Relaxed point defects in Pd8Al21 (I41/a)

Each is one defect in a periodic cell, named by the atoms that it adds and removes. Nearby atoms may have rearranged, and its site needn't be the most stable one. Unless it was free, the lattice is the bulk crystal's, which may come from another functional.

One interstitial H atom (Al42HPd16), relaxed in r2SCAN with the lattice free:
59
Lattice="6.4913 -6.5075 5.3827 6.5094 6.4781 5.3246 -6.4893 6.4601 5.3222" pbc="T T T"
Al -0.12 0.405 1.539
Pd -1.719 2.037 2.97
Al 3.281 -2.127 3.425
Pd 1.292 -0.49 3.523
Al -0.93 4.45 3.738
Al 0.91 2.017 3.765
Al 3.662 3.342 4.204
Al 3.665 0.51 4.253
Pd 5.299 -1.575 4.983
Al -1.116 2.555 5.639
Al 1.185 3.97 5.554
Pd 5.28 4.917 5.644
Al 1.126 -0.031 6.096
Al -1.114 6.492 6.06
Pd 2.774 1.956 6.222
Pd -2.772 4.523 6.164
Al 3.663 -3.138 6.448
Al 5.28 2.313 6.422
Al 7.72 4.167 6.406
Al 3.676 7.015 6.356
Al 6.477 -3.299 6.726
Al 3.76 -0.427 6.915
Al 6.615 -0.444 6.877
Al -3.753 6.863 6.908
Pd 1.307 6.11 7.004
Al 3.263 4.396 7.236
Pd -1.691 8.492 7.645
Al -0.636 4.407 7.745
Al 0.724 2.014 7.792
Al 7.209 2.073 8.244
H 1.056 3.744 8.154
Pd 8.199 -2.066 8.349
Al 5.801 4.391 8.254
Pd 5.197 0.455 8.847
Al 3.226 2.111 8.812
Al 2.735 6.859 9.022
Al 10.266 -0.444 9.083
Al -0.089 6.867 9.069
Al 0.005 9.699 9.303
Al 2.832 9.588 9.52
Al 2.839 -0.54 9.605
Al -1.225 2.266 9.58
Al 7.618 -0.029 9.848
Pd 9.29 1.939 9.775
Al 1.253 4.138 9.798
Pd 3.763 4.531 9.814
Al 5.385 6.529 9.862
Pd 1.214 1.488 10.377
Al 5.357 2.512 10.388
Al 7.673 3.925 10.379
Pd 1.219 7.998 10.972
Al 2.836 5.943 11.743
Al 2.864 3.07 11.802
Al 7.395 2.053 12.242
Al 5.574 4.419 12.221
Pd 5.215 6.915 12.463
Al 3.238 8.575 12.507
Pd 8.207 4.435 13.005
Al 6.618 6.002 14.479
